Relaxed structures from a DFT study of SiH2(NEt2)2 adsorbed on hydroxylated rutile SnO2(110), with 4.7 terminal OH and 4.7 bridging OH per nm²

They can include metastable forms and reference structures, such as a clean host or a free molecule. Learned potentials proposed many of the starting structures, and made any amorphous part.

A slab (C8H54N2O144SiSn64), relaxed in r2SCAN+rVV10 with the first 120 atoms held:
273
Lattice="14.4465 0 0 -6.2327 11.8843 0 0 0 39" pbc="T T F"
H 0.838 0.036 5
H 3.671 1.522 5
H 6.503 3.007 5
H 9.336 4.493 5
H -2.278 5.978 5
H 0.554 7.464 5
H 3.387 8.949 5
H 6.22 10.435 5
O 3.061 0.913 5.441
O 5.893 2.398 5.441
O 8.726 3.884 5.441
O 11.559 5.369 5.441
O -0.056 6.855 5.441
O 2.777 8.341 5.441
O 5.61 9.826 5.441
O 8.442 11.312 5.441
H 6.735 0.909 5.69
H 9.567 2.395 5.69
H 12.4 3.88 5.69
H 0.786 5.366 5.69
H 3.618 6.851 5.69
H 6.451 8.337 5.69
H 9.283 9.822 5.69
H -2.331 11.308 5.69
O 7.166 0.102 6.104
O 9.998 1.588 6.104
O 12.831 3.073 6.104
O 1.217 4.559 6.104
O 4.049 6.045 6.104
O 6.882 7.53 6.104
O 9.714 9.016 6.104
O -1.9 10.501 6.104
O 12.438 0.378 7.237
O 0.824 1.863 7.237
O 3.657 3.349 7.237
O 6.489 4.834 7.237
O 9.322 6.32 7.237
O -2.292 7.805 7.237
O 0.54 9.291 7.237
O 3.373 10.776 7.237
Sn 2.862 1.425 7.388
Sn 5.695 2.911 7.388
Sn 8.527 4.396 7.388
Sn 11.36 5.882 7.388
Sn -0.254 7.367 7.388
Sn 2.579 8.853 7.388
Sn 5.411 10.338 7.388
Sn -6.203 11.824 7.388
Sn 8.659 0.7 7.462
Sn 11.492 2.186 7.462
Sn -0.122 3.671 7.462
Sn 2.71 5.157 7.462
Sn 5.543 6.643 7.462
Sn 8.376 8.128 7.462
Sn -3.239 9.614 7.462
Sn -0.406 11.099 7.462
O 4.888 1.021 7.633
O 7.72 2.507 7.633
O 10.553 3.992 7.633
O -1.061 5.478 7.633
O 1.771 6.963 7.633
O 4.604 8.449 7.633
O 7.436 9.934 7.633
O -4.178 11.42 7.633
O 10.134 1.334 8.742
O 12.967 2.819 8.742
O 1.353 4.305 8.742
O 4.185 5.79 8.742
O 7.018 7.276 8.742
O -4.596 8.761 8.742
O -1.764 10.247 8.742
O 1.069 11.732 8.742
O -0.041 0.077 9.446
O 2.792 1.563 9.446
O 5.624 3.049 9.446
O 8.457 4.534 9.446
O -3.157 6.02 9.446
O -0.325 7.505 9.446
O 2.508 8.991 9.446
O 5.34 10.476 9.446
O 5.207 0.401 10.71
Sn 1.419 0.737 10.744
O 8.039 1.887 10.71
Sn 4.252 2.223 10.744
O 10.872 3.372 10.71
Sn 7.084 3.708 10.744
O -0.742 4.858 10.71
Sn 9.917 5.194 10.744
O 2.09 6.343 10.71
Sn -1.697 6.679 10.744
O 4.923 7.829 10.71
Sn 1.135 8.165 10.744
O 7.755 9.314 10.71
Sn 3.968 9.65 10.744
O -3.859 10.8 10.71
Sn 6.8 11.136 10.744
Sn 10.062 1.473 10.799
Sn -1.552 2.958 10.799
Sn 1.28 4.444 10.799
Sn 4.113 5.929 10.799
Sn 6.946 7.415 10.799
Sn -4.668 8.9 10.799
Sn -1.836 10.386 10.799
Sn 0.997 11.871 10.799
O 12.08 1.068 10.854
O 0.466 2.554 10.854
O 3.299 4.039 10.854
O 6.131 5.525 10.854
O 8.964 7.01 10.854
O -2.65 8.496 10.854
O 0.182 9.981 10.854
O 3.015 11.467 10.854
O 2.861 1.431 12.051
O 5.694 2.916 12.051
O 8.526 4.402 12.051
O -3.088 5.887 12.051
O -0.255 7.373 12.051
O 2.577 8.858 12.051
O 5.41 10.344 12.051
O -6.204 11.829 12.051
O 7.194 0.056 12.843
O 10.031 1.544 12.845
O 12.853 3.031 12.845
O 1.24 4.524 12.842
O 4.07 6.009 12.845
O 6.905 7.495 12.844
O 9.736 8.973 12.844
O -1.872 10.455 12.842
O 0.809 1.912 14.05
O 3.635 3.398 14.037
O 6.469 4.885 14.03
O -2.315 7.852 14.042
O 3.353 10.823 14.044
Sn -0.007 0.023 14.095
O 12.418 0.426 14.053
Sn 8.635 0.755 14.142
Sn 2.829 1.508 14.107
Sn 5.656 2.99 14.097
Sn -0.149 3.729 14.143
Sn 8.479 4.471 14.11
Sn 11.316 5.961 14.094
O 9.295 6.362 14.06
Sn 5.516 6.696 14.148
Sn -0.296 7.447 14.096
Sn 2.54 8.932 14.098
O 0.522 9.339 14.05
Sn -3.267 9.669 14.144
Sn 5.372 10.419 14.098
Sn -0.431 11.156 14.146
O 4.846 1.086 14.171
Sn 11.464 2.242 14.159
O 7.683 2.571 14.171
O 10.504 4.061 14.191
Sn 2.685 5.212 14.153
O -1.107 5.549 14.182
O 1.728 7.035 14.189
Sn 8.346 8.184 14.151
O 4.562 8.52 14.188
O 7.394 10.008 14.187
O -4.217 11.492 14.185
O -1.518 2.906 15.446
O 1.303 4.393 15.442
O 6.969 7.364 15.448
O -4.638 8.845 15.444
O -1.804 10.328 15.441
O 1.029 11.828 15.45
O 10.08 1.414 15.455
O 4.145 5.88 15.453
O 5.606 3.103 16.127
O 11.246 6.089 16.148
O -0.063 0.154 16.15
O 2.788 1.636 16.172
O 8.386 4.569 16.18
O -0.37 7.58 16.152
O 2.474 9.075 16.157
O 5.298 10.551 16.158
O 10.83 3.434 17.247
O 5.177 0.452 17.301
O -0.782 4.926 17.268
O 2.046 6.419 17.263
O 4.877 7.899 17.304
O 7.717 9.383 17.255
O -3.895 10.864 17.271
Sn 1.41 0.796 17.429
O 8.009 1.929 17.393
Sn 9.879 5.235 17.416
Sn -1.73 6.726 17.429
Sn 1.109 8.215 17.425
Sn 3.942 9.704 17.444
Sn 6.786 11.189 17.422
Sn 7.186 0.066 17.501
Sn 10.042 1.54 17.511
Sn 4.263 2.293 17.477
Sn -1.587 3.035 17.502
Sn 7.013 3.738 17.502
Sn 1.24 4.525 17.496
Sn 4.075 5.997 17.512
Sn 6.907 7.498 17.503
Sn -4.706 8.972 17.499
Sn -1.875 10.45 17.488
O 12.079 1.107 17.621
O 3.252 4.093 17.628
O 8.943 7.05 17.643
O -2.675 8.528 17.641
O 0.17 10.02 17.643
O 0.45 2.599 17.656
O 6.115 5.599 17.679
O 2.991 11.508 17.697
O 2.878 1.387 18.813
O 5.668 2.931 18.762
O 8.569 4.372 18.817
O 11.377 5.834 18.783
O -0.237 7.335 18.791
O 2.596 8.817 18.804
O 5.442 10.318 18.797
O -6.17 11.786 18.786
H 3.306 0.599 19.238
H 9.004 3.582 19.233
H -2.635 5.024 19.188
H 0.194 6.531 19.204
H 3.022 8.008 19.21
H 5.88 9.517 19.21
H -5.738 10.98 19.195
O 10.03 2.066 19.469
O -1.807 3.528 19.451
O 1.056 5.033 19.458
O 3.817 6.448 19.477
O 6.762 8.038 19.46
O -4.908 9.465 19.454
O -2.051 10.855 19.46
O 6.906 0.172 19.574
H 11.964 2.941 19.828
H 3.093 5.895 19.813
H 0.025 11.349 19.752
H 0.446 4.424 19.898
H 6.192 7.421 19.936
H 8.888 8.874 19.86
H -2.694 10.244 19.851
H 9.582 1.411 20.017
H 7.616 2.321 20.305
H 5.318 3.615 20.58
H 5.051 1.148 20.718
Si 6.475 1.544 20.819
H 7.433 4.394 21.004
H 2.988 11.393 21.119
H 5.464 6.012 21.226
H -0.657 10.355 21.449
N 5.714 3.346 21.488
C 6.725 4.369 21.834
C 6.138 5.754 22.049
H 3.998 2.381 22.139
H 6.938 6.494 22.092
H 0.938 9.909 22.065
H 8.866 1.834 22.157
C 3.129 11.625 22.179
N 7.07 0.807 22.267
C -0.036 10.309 22.346
H 4.184 11.857 22.348
H 3.961 4.121 22.381
C 4.599 3.236 22.46
C 8.48 0.915 22.61
H 7.269 4.021 22.715
H 2.895 10.721 22.743
H 5.566 5.827 22.975
H -0.513 9.603 23.032
C 0.078 11.687 23.003
H 5.294 0.177 23.176
H 8.577 1.053 23.697
C 5.067 3.048 23.892
H 5.798 2.244 23.96
H 0.534 11.583 23.995
H 5.516 3.955 24.297
H 4.212 2.796 24.52

The free adsorbate (C8H22N2Si), relaxed in r2SCAN+rVV10:
33
C8H22N2Si
Si -0.565 -0.395 1.147
H 0.02 -0.174 2.499
H -1.875 -1.099 1.25
C -2.754 1.826 -0.736
C -1.295 1.387 -0.804
N -0.681 1.19 0.504
C -0.299 2.398 1.217
C 0.987 3.029 0.692
H -3.353 1.079 -0.213
H -2.861 2.775 -0.207
H -3.165 1.958 -1.739
H -1.222 0.445 -1.358
H -0.714 2.117 -1.382
H -1.113 3.134 1.175
H -0.172 2.149 2.273
H 0.907 3.284 -0.366
H 1.824 2.338 0.809
H 1.219 3.946 1.238
C 1.9 -0.522 -1.572
C 1.74 -1.093 -0.168
N 0.363 -1.441 0.16
C -0.092 -2.738 -0.314
C 0.373 -3.906 0.55
H 1.339 0.41 -1.665
H 1.528 -1.218 -2.326
H 2.95 -0.318 -1.794
H 2.383 -1.973 -0.047
H 2.099 -0.358 0.56
H -1.185 -2.731 -0.349
H 0.247 -2.886 -1.348
H 1.461 -3.939 0.624
H -0.031 -3.814 1.559
H 0.039 -4.858 0.13

A slab (H32O144Sn64), relaxed in r2SCAN+rVV10 with the first 120 atoms held:
240
Lattice="14.4465 0 0 -6.2327 11.8843 0 0 0 32" pbc="T T F"
H 0.838 0.036 5
H 3.671 1.522 5
H 6.503 3.007 5
H 9.336 4.493 5
H -2.278 5.978 5
H 0.554 7.464 5
H 3.387 8.949 5
H 6.22 10.435 5
O 3.061 0.913 5.441
O 5.893 2.398 5.441
O 8.726 3.884 5.441
O 11.559 5.369 5.441
O -0.056 6.855 5.441
O 2.777 8.341 5.441
O 5.61 9.826 5.441
O 8.442 11.312 5.441
H 6.735 0.909 5.69
H 9.567 2.395 5.69
H 12.4 3.88 5.69
H 0.786 5.366 5.69
H 3.618 6.851 5.69
H 6.451 8.337 5.69
H 9.283 9.822 5.69
H -2.331 11.308 5.69
O 7.166 0.102 6.104
O 9.998 1.588 6.104
O 12.831 3.073 6.104
O 1.217 4.559 6.104
O 4.049 6.045 6.104
O 6.882 7.53 6.104
O 9.714 9.016 6.104
O -1.9 10.501 6.104
O 12.438 0.378 7.237
O 0.824 1.863 7.237
O 3.657 3.349 7.237
O 6.489 4.834 7.237
O 9.322 6.32 7.237
O -2.292 7.805 7.237
O 0.54 9.291 7.237
O 3.373 10.776 7.237
Sn 2.862 1.425 7.388
Sn 5.695 2.911 7.388
Sn 8.527 4.396 7.388
Sn 11.36 5.882 7.388
Sn -0.254 7.367 7.388
Sn 2.579 8.853 7.388
Sn 5.411 10.338 7.388
Sn -6.203 11.824 7.388
Sn 8.659 0.7 7.462
Sn 11.492 2.186 7.462
Sn -0.122 3.671 7.462
Sn 2.71 5.157 7.462
Sn 5.543 6.643 7.462
Sn 8.376 8.128 7.462
Sn -3.239 9.614 7.462
Sn -0.406 11.099 7.462
O 4.888 1.021 7.633
O 7.72 2.507 7.633
O 10.553 3.992 7.633
O -1.061 5.478 7.633
O 1.771 6.963 7.633
O 4.604 8.449 7.633
O 7.436 9.934 7.633
O -4.178 11.42 7.633
O 10.134 1.334 8.742
O 12.967 2.819 8.742
O 1.353 4.305 8.742
O 4.185 5.79 8.742
O 7.018 7.276 8.742
O -4.596 8.761 8.742
O -1.764 10.247 8.742
O 1.069 11.732 8.742
O -0.041 0.077 9.446
O 2.792 1.563 9.446
O 5.624 3.049 9.446
O 8.457 4.534 9.446
O -3.157 6.02 9.446
O -0.325 7.505 9.446
O 2.508 8.991 9.446
O 5.34 10.476 9.446
O 5.207 0.401 10.71
Sn 1.419 0.737 10.744
O 8.039 1.887 10.71
Sn 4.252 2.223 10.744
O 10.872 3.372 10.71
Sn 7.084 3.708 10.744
O -0.742 4.858 10.71
Sn 9.917 5.194 10.744
O 2.09 6.343 10.71
Sn -1.697 6.679 10.744
O 4.923 7.829 10.71
Sn 1.135 8.165 10.744
O 7.755 9.314 10.71
Sn 3.968 9.65 10.744
O -3.859 10.8 10.71
Sn 6.8 11.136 10.744
Sn 10.062 1.473 10.799
Sn -1.552 2.958 10.799
Sn 1.28 4.444 10.799
Sn 4.113 5.929 10.799
Sn 6.946 7.415 10.799
Sn -4.668 8.9 10.799
Sn -1.836 10.386 10.799
Sn 0.997 11.871 10.799
O 12.08 1.068 10.854
O 0.466 2.554 10.854
O 3.299 4.039 10.854
O 6.131 5.525 10.854
O 8.964 7.01 10.854
O -2.65 8.496 10.854
O 0.182 9.981 10.854
O 3.015 11.467 10.854
O 2.861 1.431 12.051
O 5.694 2.916 12.051
O 8.526 4.402 12.051
O -3.088 5.887 12.051
O -0.255 7.373 12.051
O 2.577 8.858 12.051
O 5.41 10.344 12.051
O -6.204 11.829 12.051
O 7.19 0.063 12.845
O 10.022 1.549 12.845
O -1.592 3.034 12.845
O 1.241 4.52 12.845
O 4.073 6.005 12.845
O 6.906 7.491 12.845
O -4.708 8.976 12.845
O -1.876 10.462 12.845
O 12.418 0.425 14.042
O 0.804 1.91 14.043
O 3.636 3.396 14.042
O 6.469 4.881 14.043
O 9.301 6.367 14.042
O -2.313 7.853 14.043
O 0.52 9.338 14.042
O 3.352 10.824 14.042
Sn -0.011 0.02 14.097
Sn 2.822 1.506 14.097
Sn 5.654 2.991 14.097
Sn 8.487 4.477 14.097
Sn -3.127 5.962 14.097
Sn -0.295 7.448 14.097
Sn 2.538 8.934 14.097
Sn 5.37 10.419 14.097
Sn 8.632 0.756 14.152
O 4.845 1.092 14.186
Sn 11.465 2.242 14.152
O 7.677 2.578 14.186
Sn -0.149 3.727 14.152
O 10.51 4.063 14.186
Sn 2.683 5.213 14.152
O -1.104 5.549 14.186
Sn 5.516 6.698 14.152
O 1.728 7.034 14.186
Sn 8.348 8.184 14.152
O 4.561 8.52 14.186
Sn -3.266 9.669 14.152
O 7.393 10.005 14.186
Sn -0.433 11.155 14.152
O -4.221 11.491 14.186
O 10.093 1.414 15.449
O -1.521 2.899 15.449
O 1.312 4.385 15.449
O 4.144 5.87 15.449
O 6.977 7.356 15.449
O -4.638 8.841 15.449
O -1.805 10.327 15.449
O 1.028 11.812 15.449
O -0.082 0.156 16.154
O 2.752 1.641 16.154
O 5.583 3.127 16.154
O 8.416 4.612 16.154
O -3.198 6.098 16.154
O -0.365 7.583 16.154
O 2.467 9.069 16.154
O 5.3 10.554 16.154
O 5.165 0.467 17.263
O 7.998 1.953 17.26
O 10.83 3.438 17.263
O -0.784 4.924 17.262
O 2.049 6.409 17.262
O 4.881 7.895 17.262
O 7.714 9.38 17.263
O -3.9 10.866 17.261
Sn 1.394 0.788 17.433
Sn 4.226 2.274 17.434
Sn 7.059 3.759 17.434
Sn 9.891 5.245 17.433
Sn -1.723 6.73 17.434
Sn 1.11 8.216 17.434
Sn 3.943 9.701 17.434
Sn 6.775 11.187 17.434
Sn 7.191 0.063 17.506
Sn 10.023 1.549 17.507
Sn -1.591 3.034 17.507
Sn 1.241 4.52 17.507
Sn 4.074 6.005 17.507
Sn 6.906 7.491 17.507
Sn -4.707 8.976 17.506
Sn -1.875 10.462 17.507
O 12.061 1.111 17.657
O 0.447 2.596 17.658
O 3.28 4.082 17.658
O 6.112 5.567 17.658
O 8.945 7.053 17.658
O -2.669 8.539 17.657
O 0.163 10.024 17.658
O 2.996 11.509 17.657
O 2.887 1.386 18.792
O 5.721 2.871 18.792
O 8.553 4.357 18.791
O -3.061 5.843 18.791
O -0.229 7.328 18.791
O 2.604 8.813 18.791
O 5.436 10.299 18.791
O -6.178 11.785 18.791
H 3.319 0.578 19.204
H 6.153 2.064 19.205
H 8.985 3.55 19.204
H -2.63 5.035 19.204
H 0.203 6.521 19.205
H 3.036 8.006 19.204
H 5.868 9.491 19.204
H -5.746 10.978 19.205
O 6.999 0.58 19.454
O 9.825 2.061 19.455
O -1.786 3.548 19.455
O 1.044 5.032 19.455
O 3.877 6.518 19.455
O 6.709 8.003 19.455
O -4.902 9.49 19.455
O -2.075 10.974 19.455
H 9.214 1.453 19.895
H 12.051 2.94 19.898
H 0.433 4.425 19.896
H 3.268 5.91 19.897
H 6.098 7.395 19.896
H 8.937 8.881 19.898
H -2.689 10.368 19.894
H 0.163 11.854 19.901
